Crystal record: Ca2MgCo2 (Immm)

Ca2MgCo2 was derived from Ca2MgRh2 (Immm; itself a constructed crystal) by replacing Rh by Co.

How was it computed?
PBEsol: plane-wave DFT (our DFT code), gave the structure
HSE06: hybrid DFT (our DFT code), relaxed for itself
r2SCAN+SOC: meta-GGA DFT (VASP), at the PBEsol geometry

Computing times, on virtual CPUs of a shared AMD EPYC server
Method | k-points | One run
PBEsol (our DFT code) | 10×10×10 | 84 s on 1 CPU
r2SCAN+SOC (VASP) | 10×10×10 | not given
r2SCAN (our DFT code) | 10×10×10 | 2.1 min on 1 CPU
HSE06 (our DFT code) | 8×8×8 | 63 s on 12 CPUs
PBEsol+DMFT (w2dynamics) | 8×8×8 | not given
One run is the wall time to compute the 5-atom cell from scratch, at fixed geometry with those k-points, plus any analysis of its bands, orbitals and charges, which differs between methods. DMFT's k-points and times are for primitive cells, which can have fewer atoms, and one run covers its bands and all the iterations of its loop.

HSE06 tends to make a metal's bands too wide and its moments too large, so a GGA is often nearer to measurement. The density of states is a broadened average over interpolated bands, and can be 20% or more from the value at the Fermi level itself. Bulk Ca2MgCo2 was computed with parallel spins. At its relaxed geometry under PBEsol, the lower of two antiparallel starts ends within 15 meV per magnetic atom, so the true order is left open. A review of the runs doubts the bulk modulus from r2SCAN (our DFT code) and HSE06 (our DFT code), as the run may have ended in a false, metastable or unconverged electronic or spin state.

Where are the atoms?
{"space_group": "Immm (No. 71)", "abc_angstrom": [4.402, 5.047, 8.939], "angles": [90, 90, 90], "sites": [["Mg", "2b", 0.5, 0, 0], ["Ca", "4i", 0, 0, 0.2984], ["Co", "4g", 0, 0.2702, 0]]}

What does the calculation predict?
Property | PBEsol | HSE06 | r2SCAN+SOC
Formation energy (eV/atom) | 0.183 | n/a | n/a
Spin moment per atom (μB) | 0.29 | 0.64 | 0.34
Volume per atom (Å³) | 19.86 | n/a | n/a
Bulk modulus (GPa) | 56 | n/a | n/a
Density of states at E_F (states/eV per atom) | 0.75 | 0.48 | 0.87

It has no band gap in PBEsol, and the states at the Fermi level are mainly Co d. It has none in HSE06 either. BEEF-vdW in the program VASP disagrees on the volume per atom, giving 21.31 Å³. Dynamical mean-field theory (PBEsol+DMFT in w2dynamics; U = 7.3 eV and J = 0.88 eV on Co d) describes the paramagnet at 600 K. Such results depend on U and J. The paramagnet is a Fermi liquid. It has a mass enhancement of 2.2 and no large unscreened d moment.

What is known of its stability?
At 0 K, PBEsol finds no imaginary vibration at the zone centre, though r2SCAN in our DFT code finds it unstable, with imaginary vibration at the zone centre (down to 358i cm⁻¹). In PBEsol it is unstable against its elements.